Relaxed point defects in Mg3Se2S (C2)

Each is one defect in a periodic cell, named by the atoms that it adds and removes. Nearby atoms may have rearranged, and its site needn't be the most stable one. Unless it was free, the lattice is the bulk crystal's, which may come from another functional.

One Mg vacancy (Mg35S12Se24, net moment 2 μB), relaxed in r2SCAN+rVV10:
71
Lattice="-3.9085 8.7433 -7.8329 -3.9085 -8.7433 -7.8329 -20.8525 0 -15.661" pbc="T T T"
Mg -27.294 2.868 -28.631
S -25.389 1.461 -27.995
Se -24.11 -1.458 -25.489
Mg -22.139 0.061 -24.863
Se -22.802 -4.413 -22.825
Se -22.796 1.471 -22.827
Se -22.902 7.384 -22.75
Mg -20.861 -2.89 -22.169
Mg -20.877 3.002 -22.13
Se -18.881 -4.379 -21.492
Se -18.894 1.491 -21.49
Mg -16.864 -2.957 -20.796
Mg -23.406 -0.012 -20.824
Mg -16.877 2.937 -20.816
S -21.51 -1.479 -20.277
S -15.004 1.461 -20.222
S -21.522 4.367 -20.195
Mg -19.528 -5.929 -19.56
Mg -19.559 -0.15 -19.605
Mg -19.557 5.704 -19.564
S -17.58 -1.468 -18.962
S -17.624 4.321 -18.922
Mg -22.191 -2.9 -18.395
Mg -15.684 -0.013 -18.369
Se -20.203 -4.342 -17.668
Se -13.66 -1.448 -17.687
Se -20.298 1.333 -17.659
Mg -11.68 0.085 -17.059
Mg -18.308 -2.753 -16.998
Mg -18.306 2.873 -17.017
Se -16.293 7.281 -16.359
Se -16.342 -4.302 -16.335
Se -16.305 1.43 -16.341
Mg -14.335 -8.715 -15.663
Mg -14.335 -2.853 -15.663
Mg -14.335 2.918 -15.663
Se -12.328 -4.302 -14.992
Se -12.364 1.43 -14.985
Se -12.377 7.281 -14.967
Mg -10.361 -2.753 -14.329
Mg -16.99 0.085 -14.268
Mg -10.364 2.873 -14.31
Se -8.466 -4.342 -13.659
Se -8.371 1.333 -13.668
Se -15.009 -1.448 -13.64
Mg -12.985 -0.013 -12.958
Mg -6.478 -2.9 -12.931
S -11.09 -1.468 -12.365
S -11.046 4.321 -12.405
Mg -9.141 -5.929 -11.767
Mg -9.113 5.704 -11.763
Mg -9.11 -0.15 -11.722
S -7.16 -1.479 -11.05
S -13.666 1.461 -11.105
S -7.148 4.367 -11.132
Mg -11.805 -2.957 -10.531
Mg -5.263 -0.012 -10.503
Mg -11.792 2.937 -10.511
Se -9.789 -4.379 -9.835
Se -9.776 1.491 -9.837
Mg -7.809 -2.89 -9.158
Mg -7.793 3.002 -9.196
Se -5.767 7.384 -8.577
Se -5.867 -4.413 -8.501
Se -5.874 1.471 -8.499
Mg -3.908 -2.911 -7.833
Mg -3.908 2.966 -7.833
Mg -6.53 0.061 -6.464
Se -4.559 -1.458 -5.837
S -3.28 1.461 -3.331
Mg -1.375 2.868 -2.696
